Relaxed structures: amorphous Zr33Ta31Ti31Ge5 oxide

A learned potential made each cell by melting and quenching, and DFT then relaxed it at 0 K.

A cell of the glass, with its volume free (Ge2O69Ta10Ti10Zr10), relaxed in r2SCAN+rVV10:
101
Lattice="10.8751 0 0 0 10.8751 0 0 0 10.8751" pbc="T T T"
O 9.36 4.885 0.25
Ta 0.158 8.636 0.605
O 4.7 1.027 0.675
O 5.008 5.785 0.692
Ta 3.334 6.66 0.809
O 9.345 9.887 0.842
O 7.388 0.551 0.9
Ti 6.549 2.155 0.904
O 0.521 3.428 0.874
Ge 6.701 5.553 0.894
Zr 0.941 1.263 1.062
O 1.116 10.17 1.058
O 2.566 4.877 1.201
Ti 8.06 8.367 1.244
O 9.846 1.504 1.39
O 7.185 3.97 1.381
O 1.469 7.437 1.381
Zr 9.348 3.58 1.772
O 7.499 6.649 2.048
O 0.084 5.467 2.305
Ta 4.032 0.972 2.413
O 2.446 2 2.425
O 10.077 8.113 2.381
Ti 1.344 4.161 2.499
O 3.841 7.316 2.506
O 3.398 10.069 2.502
O 5.497 2.373 2.55
Zr 8.783 0.175 2.681
O 7.469 9.365 2.69
O 7.994 2.139 2.799
O 10.859 3.185 3.392
Ta 0.4 7.045 3.366
O 10.635 0.114 3.478
O 8.807 4.648 3.475
Ge 3.37 8.639 3.544
O 5.062 0.493 4.008
O 1.956 5.416 3.971
Ti 6.603 1.865 4.106
Ti 7.706 6.057 4.067
O 1.736 8.246 4.083
O 6.074 5.296 4.162
O 7.607 0.343 4.451
O 10.034 6.8 4.719
O 4.631 8.681 4.722
O 7.596 7.774 4.771
Zr 6.427 9.545 4.85
O 2.225 0.2 5.078
Zr 9.655 3.631 5.12
Ta 0.304 0.197 5.342
O 5.246 2.66 5.325
O 7.59 2.98 5.285
O 2.59 2.922 5.365
O 10.151 1.769 5.583
Ta 2.185 4.651 5.703
O 10.197 9.507 5.696
Ta 6.189 4.303 5.83
O 7.947 5.335 5.846
Zr 3.796 1.187 5.883
O 0.341 4.508 6.024
O 4.276 4.976 6.138
Zr 9.114 7.964 6.307
O 5.414 10.839 6.382
O 7.626 9.427 6.571
O 0.706 0.35 7.3
O 0.022 7.404 7.27
O 2.378 5.678 7.412
O 3.279 1.6 7.747
O 7.297 1.878 7.847
O 6.005 4.265 7.777
Zr 6.809 10.753 7.902
O 2.901 8.434 7.965
Ti 4.245 5.182 8.079
O 8.273 7.226 8.249
Ta 1.458 7.195 8.396
O 5.752 8.886 8.406
O 8.758 4.378 8.455
O 0.956 3.018 8.569
Ti 1.285 1.227 8.694
O 5.105 6.556 8.721
Ti 7.375 3.247 8.924
O 5.204 0.166 9.174
O 3.602 3.888 9.216
Ti 6.661 7.489 9.16
Ta 3.946 9.421 9.213
O 8.381 10.523 9.184
O 0.281 5.676 9.28
O 2.684 10.777 9.503
Zr 4.093 1.832 9.642
Ta 9.276 5.862 9.577
O 0.834 8.416 9.737
O 2.58 6.21 9.871
O 10.843 0.853 10.033
Zr 1.669 4.185 10.043
O 7.216 5.789 10.096
O 5.851 2.846 10.154
O 8.292 2.426 10.423
Ti 8.985 0.642 10.497
O 2.296 2.131 10.561
O 3.854 8.377 10.735
O 9.427 7.517 10.796
O 6.825 8.307 10.835

A cell of the glass, with its volume free (GeO69Ta10Ti10Zr11), relaxed in r2SCAN+rVV10:
101
Lattice="10.8231 0 0 0 10.8231 0 0 0 10.8231" pbc="T T T"
O 2.322 7.185 0.018
O 4.153 9.173 0.042
O 0.589 0.724 0.133
O 7.921 1.967 0.144
O 7.164 9.267 0.172
Zr 4.362 3.255 0.355
O 2.232 2.982 0.642
O 10.147 3.192 0.618
Ti 10.504 9.991 0.64
Ti 7.724 0.251 0.747
Ta 0.822 4.207 0.859
O 6.753 6.626 0.893
O 0.054 6.152 1.114
O 9.385 8.136 1.173
Ti 2.894 8.419 1.247
Ta 8.226 3.551 1.295
O 1.464 9.638 1.395
Zr 2.385 0.914 1.484
O 6.299 3.523 1.642
Ti 7.434 8.049 1.553
O 9.161 10.693 1.782
O 6.355 0.511 1.942
O 3.918 4.743 1.956
O 4.022 2.113 2.233
O 8.828 5.076 2.387
O 3.576 10.244 2.445
O 1.306 4.705 2.636
Ta 9.979 6.983 2.735
O 3.113 7.336 2.715
O 5.969 8.731 2.7
O 0.977 1.483 2.824
Ge 5.247 10.391 2.888
O 9.109 2.64 3.105
Ti 2.83 5.538 3.173
O 8.197 7.669 3.304
Zr 5.113 3.453 3.384
O 0.506 8.077 3.355
Ta 10.558 1.604 4.238
Ti 9.254 4.348 4.154
O 5.918 5.271 4.294
O 3.427 4.124 4.377
O 9.908 6.024 4.384
O 6.163 2.295 4.55
O 5.639 10.466 4.605
O 10.777 10.458 4.63
O 10.791 3.554 4.739
Zr 6.67 8.357 4.676
Ti 1.342 9.131 4.844
O 1.609 5.776 4.955
O 8.994 1.192 5.442
O 7.856 9.716 5.408
O 8.086 4.075 5.536
O 2.469 10.355 5.461
Zr 7.002 0.902 5.687
O 1.081 1.775 5.657
Zr 1.906 3.766 5.652
O 5.065 8.026 5.783
Ta 6.658 5.173 6.008
O 7.478 6.901 6.025
O 0.059 8.406 6.046
O 2.43 7.935 6.129
Zr 9.626 10.059 6.413
O 3.319 2.525 6.468
Ta 0.997 6.622 6.568
O 5.062 4.567 6.924
O 10.051 6.043 6.949
Zr 2.238 0.761 7.16
O 6.445 2.229 7.245
Ti 3.979 8.392 7.157
O 1.994 4.989 7.289
O 0.152 0.029 7.68
O 7.825 0.174 7.675
Ta 4.647 2.94 7.846
Ti 8.596 6.729 7.803
O 8.826 8.675 7.801
O 7.383 5.285 7.978
O 4.217 1.038 8.066
O 4.137 6.984 8.201
O 5.588 9.401 8.221
O 3.02 9.787 8.288
O 1.406 2.056 8.49
O 1.3 7.055 8.474
O 8.991 2.464 8.609
Ti 7.363 1.849 8.903
Ta 7.435 9.45 8.991
O 7.107 7.53 9.095
Zr 10.579 1.356 9.183
O 3.446 3.615 9.157
Zr 2.945 5.682 9.159
O 9.51 6.516 9.42
O 5.866 3.025 9.54
Ta 4.421 10.468 9.509
O 6.369 0.329 9.763
Zr 6.544 5.722 9.899
O 1.136 5.041 10.012
O 0.168 8.905 10.044
O 9.021 10.578 9.992
Ta 0.281 7.068 10.169
O 4.64 5.315 10.372
O 8.018 4.597 10.634
O 3.807 1.086 10.669

A cell of the glass, with its volume free (Ge2O71Ta10Ti10Zr11), relaxed in r2SCAN+rVV10:
104
Lattice="11.0065 0 0 0 11.0065 0 0 0 11.0065" pbc="T T T"
O 10.803 4.669 0.028
O 9.794 2.165 0.149
O 2.304 6.88 0.266
O 10.973 8.245 0.32
Zr 7.676 2.59 0.627
O 5.896 9.522 0.577
Ta 3.959 9.961 0.67
O 2.211 3.904 0.903
O 6.316 6.321 1.194
Zr 0.167 10.025 1.179
O 2.213 10.693 1.301
O 5.88 3.292 1.367
O 7.94 8.396 1.377
Ti 10.212 3.591 1.545
O 8.582 4.452 1.524
O 6.806 0.822 1.573
Ti 0.834 7.232 1.609
O 9.269 10.554 1.833
O 3.732 8.498 1.929
Ti 5.72 4.973 2.188
Ta 7.271 10.002 2.155
Ti 5.139 1.753 2.32
Zr 8.333 6.472 2.271
O 4.335 0.049 2.408
O 9.003 2.272 2.364
O 10.321 6.402 2.495
O 0.972 8.716 2.537
O 3.187 2.242 2.648
Ti 2.416 4.316 2.741
O 4.079 5.003 2.794
O 0.554 0.567 2.869
O 0.325 3.678 2.921
O 1.653 5.935 2.921
Ta 2.455 0.569 3.165
O 5.956 9.257 3.326
O 6.898 5.271 3.495
Zr 9.478 0.821 3.578
Ge 4.279 8.799 3.555
O 5.753 2.06 3.86
O 8.125 7.742 3.872
O 7.931 10.517 3.961
O 3.197 10.027 4.327
Zr 0.122 5.331 4.427
O 2.145 4.101 4.626
O 9.138 5.253 4.655
O 4.397 7.504 4.696
O 10.243 9.641 4.698
O 2.394 1.284 5.032
O 8.138 2.023 4.962
O 10.656 1.203 5.24
Ta 8.396 8.895 5.28
Ti 7.445 5.043 5.368
O 5.693 3.928 5.674
Ti 6.338 2.047 5.791
Ti 1.66 2.876 5.828
O 5.141 0.652 5.862
O 0.692 6.513 5.903
O 10.972 3.694 5.977
O 6.806 6.466 6.155
Ti 3.573 10.841 6.224
Ta 10.859 10.518 6.266
O 9.294 7.767 6.446
Zr 9.42 2.404 6.537
Zr 5.218 7.721 6.469
O 6.83 9.196 6.452
O 1.712 10.25 6.576
O 8.914 10.488 6.64
O 8.005 3.937 6.817
O 4.098 9.327 6.958
O 2.739 3.351 7.137
O 7.504 1.424 7.316
Zr 4.534 4.404 7.311
Zr 10.908 7.231 7.531
O 10.932 1.024 7.627
O 4.156 6.424 7.552
O 5.388 2.465 7.667
O 10.871 9.333 7.882
Ta 7.553 10.366 8.101
O 3.242 0.515 8.199
Ti 7.212 3.266 8.531
O 1.777 7.91 8.481
O 9.283 2.689 8.579
O 6.071 4.672 8.564
O 10.054 5.828 8.627
Zr 1.715 9.987 8.693
O 5.819 10.826 8.677
O 2.406 5.342 9.125
O 7.517 8.725 9.05
Ta 4.754 1.326 9.178
O 8.801 0.106 9.362
Ta 10.3 1.339 9.497
O 0.944 2.459 9.558
Ta 3.109 7.087 9.644
O 3.796 3.036 9.678
O 6.565 2.066 9.942
O 4.954 7.289 9.992
Ta 2.131 3.747 10.089
O 8.048 4.086 10.111
Ge 9.389 5.289 10.141
O 3.135 9.252 10.091
O 0.51 10.828 10.16
Zr 6.81 7.776 10.687
O 4.341 0.734 10.943
O 8.571 6.614 10.93

A cell of the glass, with its volume free (GeO69Ta10Ti10Zr11), relaxed in r2SCAN+rVV10:
101
Lattice="10.7551 0 0 0 10.7551 0 0 0 10.7551" pbc="T T T"
Zr 9.718 9.232 0.008
O 3.072 10.364 0.243
O 2.22 2.698 0.377
O 5.22 5.777 0.386
O 5.575 9.768 0.596
O 10.256 0.357 0.794
Zr 1.515 7.225 0.849
O 10.172 7.285 0.871
O 1.452 5.103 1.09
O 6.929 1.354 1.244
O 4.222 1.517 1.369
O 7.394 6.414 1.451
O 7.056 3.859 1.768
O 2.759 8.37 2.009
O 8.66 8.935 1.964
Zr 3.959 10.152 2.038
O 9.162 2.171 2.146
Ti 5.737 5.295 2.12
Zr 7.042 10.188 2.06
O 4.623 3.829 2.318
Ti 9.001 6.935 2.264
Ti 0.207 1.083 2.373
Ti 5.859 2.306 2.356
O 2.044 0.738 2.506
Zr 2.786 2.705 2.484
O 0.737 2.909 2.563
O 9.604 5.101 2.635
Ti 0.766 4.932 2.776
O 5.63 8.814 2.837
O 0.323 9.367 2.89
O 1.036 6.776 2.985
O 5.419 0.524 3.196
Ta 8.421 3.505 3.284
O 4.978 6.418 3.281
O 2.31 4.457 3.7
Ti 1.731 8.517 3.671
O 6.947 2.436 3.871
O 9.153 7.528 3.978
Ti 9.5 9.315 4.037
O 7.902 10.29 3.994
O 10.383 0.612 4.115
O 7.288 5.082 4.132
O 3.419 9.639 4.052
O 3.648 2.29 4.335
Ta 4.858 8.021 4.413
O 9.642 3.223 4.693
O 3.061 7.336 4.941
Zr 4.417 0.584 5.205
O 0.941 8.64 5.343
O 5.633 9.6 5.424
Ge 10.337 1.744 5.485
Zr 2.996 3.958 5.578
O 5.822 7.045 5.698
O 1.208 2.503 5.792
Ta 6.738 5.345 5.897
O 9.155 9.414 5.954
O 4.885 4.516 6.142
Zr 7.349 10.555 6.088
O 8.722 1.407 6.297
O 1.677 5.348 6.31
O 3.008 0.141 6.476
O 5.873 1.29 6.476
Ta 1.923 7.192 6.525
O 0.309 0.425 6.786
O 7.194 3.659 6.806
O 8.116 6.182 6.827
O 3.482 2.635 7.078
O 0.01 7.245 7.084
Ti 10.59 9.26 7.144
Ta 1.917 1.418 7.364
O 9.841 3.838 7.536
O 3.453 6.825 7.659
Zr 5.508 3.008 7.816
O 1.772 8.831 7.789
Ti 8.612 2.531 7.855
Zr 9.733 5.718 7.989
O 7.109 9.975 7.993
O 1.322 2.82 8.601
O 9.847 9.249 8.711
O 5.733 5.022 8.762
O 4.537 9.586 8.926
O 2.192 0.442 9.021
O 9.485 1.421 8.957
O 7.266 2.565 9.171
Ta 4.144 6.042 9.248
O 5.78 7.484 9.269
O 4.632 1.988 9.38
O 0.502 5.681 9.423
Ta 2.741 9.286 9.395
O 8.424 5.398 9.543
O 2.983 4.706 9.551
Ta 6.411 9.354 9.603
Ta 1.016 3.952 10.06
Ta 7 6.288 10.248
O 3.136 7.481 10.236
O 7.878 8.025 10.168
Ti 3.342 1.432 10.409
O 1.031 8.861 10.482
O 7.923 10.426 10.581
Zr 8.653 1.802 10.744
O 10.138 3.311 10.658

A cell of the glass, with its volume free (Ge2O69Ta10Ti10Zr10), relaxed in r2SCAN+rVV10:
101
Lattice="10.7727 0 0 0 10.7727 0 0 0 10.7727" pbc="T T T"
O 2.837 8.765 0.309
O 8.131 9.384 0.296
Zr 7.669 0.479 0.42
O 5.119 3.03 0.437
Ta 4.532 5.123 0.367
Ti 1.657 4.098 0.523
O 10.001 7.374 0.488
O 4.941 10.441 0.473
Ge 1.102 7.989 0.587
O 0.125 2.519 0.796
O 7.947 2.615 0.79
O 9.205 4.578 1.081
O 4.733 6.947 1.087
Ta 0.445 0.45 1.184
O 1.28 6.429 1.373
O 3.159 4.319 1.519
O 0.619 9.385 1.585
O 6.058 4.844 1.698
Ta 4.27 9.076 1.66
O 9.464 0.741 1.842
Ta 10.158 6.035 1.943
O 6.645 0.935 2.134
O 2.075 1.072 2.068
Ti 6.287 2.88 2.096
O 8.271 6.693 2.347
O 0.553 4.344 2.356
O 6.012 8.691 2.401
Zr 9.397 2.983 2.462
Zr 6.26 6.615 2.596
O 3.063 8.305 2.968
O 4.365 10.596 2.994
O 4.874 2.476 3.249
O 7.574 3.337 3.32
O 10.475 7.303 3.402
Ta 3.284 1.487 3.472
Zr 6.467 10.319 3.736
O 8.057 9.03 3.834
O 9.579 4.864 3.919
O 4.643 6.322 3.93
O 10.474 2.296 4.058
O 2.348 3.026 4.199
Ta 8.81 7.453 4.281
Ta 0.856 4.162 4.383
O 1.781 5.83 4.449
O 7.968 0.67 4.487
Ti 2.716 7.386 4.501
O 7.15 6.317 4.563
O 2.943 0.625 5.085
Ti 8.08 4.374 5.196
Ti 9.361 1.28 5.344
O 5.515 9.264 5.25
O 6.158 4.139 5.422
O 1.709 8.713 5.373
Ti 5.307 5.836 5.547
O 8.648 2.857 5.881
O 0.021 0.144 5.961
O 9.466 7.854 5.969
O 0.228 4.167 6.099
O 3.778 7.159 6.104
Ti 1.824 10.395 6.123
O 5.919 1.329 6.52
O 4.223 4.724 6.729
O 8.475 5.288 6.71
Ti 5.371 3.114 6.923
Ta 5.038 8.628 6.924
O 6.089 6.877 6.997
O 8.661 0.695 7.197
O 3.499 9.77 7.194
O 1.557 1.279 7.547
O 1.239 6.437 7.53
Zr 10.659 7.998 7.539
Ti 6.937 0.546 7.745
O 1.145 9.657 7.837
O 6.38 9.572 7.869
O 6.545 3.613 8.021
O 1.936 4.137 7.966
Zr 10.573 4.827 7.984
Zr 3.155 5.815 8.115
Zr 10.435 0.548 8.326
O 4.095 2.365 8.259
Zr 7.203 5.662 8.412
Ge 2.313 2.523 8.47
O 10.481 2.703 8.569
O 9.561 6.685 8.563
O 3.904 7.805 8.643
O 9.493 9.304 8.692
Ta 2.653 9.216 9.053
O 8.62 4.407 9.18
O 5.225 5.363 9.371
O 3.141 0.143 9.505
O 6.425 1.021 9.487
O 1.11 8.068 9.591
O 9.044 1.237 9.838
O 7.293 7.1 9.796
Ti 8.78 8.076 9.983
O 0.283 4.596 10.068
O 2.826 5.381 10.125
O 0.619 0.163 10.156
Zr 4.526 1.417 10.171
O 2.452 2.612 10.265
Ta 9.479 3.161 10.26

A cell of the glass, with its volume free (GeO69Ta10Ti10Zr11), relaxed in r2SCAN+rVV10:
101
Lattice="10.8621 0 0 0 10.8621 0 0 0 10.8621" pbc="T T T"
O 8.971 2.556 0.04
O 4.06 8.276 0.009
O 1.227 7.179 0.072
Ta 3.777 3.791 0.242
O 10.111 5.433 0.307
O 4.52 5.585 0.315
Zr 4.119 10.31 0.336
O 6.628 7.073 0.383
Zr 7.874 8.942 0.636
O 8.422 0.013 1.027
O 0.432 1.904 1.243
O 8.115 4.816 1.298
O 5.391 0.423 1.483
O 5.37 3.44 1.464
Zr 6.187 5.399 1.635
Ta 9.235 1.479 1.741
O 2.736 3.157 1.696
Ti 9.962 5.137 2.242
O 3.161 9.953 2.189
O 7.733 2.224 2.549
O 1.005 5.189 2.492
O 7.557 8.699 2.569
Ti 1.251 3.145 2.709
O 10.118 3.408 2.702
Zr 5.788 1.79 2.768
O 10.027 0.374 3.094
O 4.435 5.406 3.289
O 1.461 1.505 3.599
O 6.824 5.879 3.555
O 9.428 6.247 3.581
Zr 2.491 5.834 3.823
O 2.581 7.818 3.793
Ta 3.329 9.548 3.941
O 6.784 0.331 4.128
O 4.216 0.634 4.149
O 5.16 8.91 4.09
Ti 6.891 9.361 4.058
O 2.368 3.719 4.207
O 5.249 2.892 4.537
Ta 10.842 0.707 4.77
Ti 8.137 6.451 4.83
O 9.525 2.093 5.047
Zr 5.551 4.897 4.977
Zr 2.904 1.996 5.104
O 1.817 10.306 5.065
O 8.031 8.364 5.173
O 1.156 5.796 5.329
O 7.732 4.556 5.437
Ti 5.82 0.951 5.697
O 9.907 10.288 5.749
O 3.766 5.667 5.925
O 1.013 1.846 6.031
O 6.175 6.714 6.023
Ta 8.649 3.157 6.343
O 0.534 8.049 6.337
O 3.618 8.68 6.31
O 7.142 1.994 6.383
O 9.252 6.589 6.39
O 4.242 1.281 6.557
O 10.257 4.275 6.594
Ti 0.232 6.123 6.748
O 6.164 10.342 6.718
Zr 9.432 8.618 6.761
Ti 4.912 7.483 7.035
Ta 1.931 9.299 7.045
O 2.801 3.158 7.051
O 5.436 4.185 7.14
Ti 3.594 4.813 7.541
Zr 0.753 3.138 7.637
O 2.208 0.141 7.726
O 9.859 1.825 7.681
O 1.605 5.188 7.974
O 8.256 9.605 8.142
O 10.765 9.684 8.134
O 8.022 3.624 8.258
O 5.787 8.272 8.441
Zr 3.547 1.499 8.493
O 4.285 6.332 8.469
Ge 6.204 3.428 8.584
O 10.718 6.943 8.64
O 2.158 8.37 8.609
Ta 9.514 0.291 8.695
O 5.73 1.692 8.684
Ta 6.366 10.498 8.665
O 4.439 10.56 9.076
O 1.522 2.135 9.21
O 4.222 3.578 9.191
O 10.399 4.159 9.205
O 7.822 0.758 9.333
Ta 0.724 5.721 9.872
Zr 0.631 8.846 10.005
O 6.701 4.387 10.053
Ti 5.138 7.23 10.069
O 10.59 0.323 10.205
Ta 8.705 4.199 10.256
O 6.326 9.684 10.442
O 2.151 4.593 10.507
O 3.402 1.556 10.72
O 9.601 8.586 10.689
Ti 1.418 1.174 10.782
O 1.976 10.265 10.771
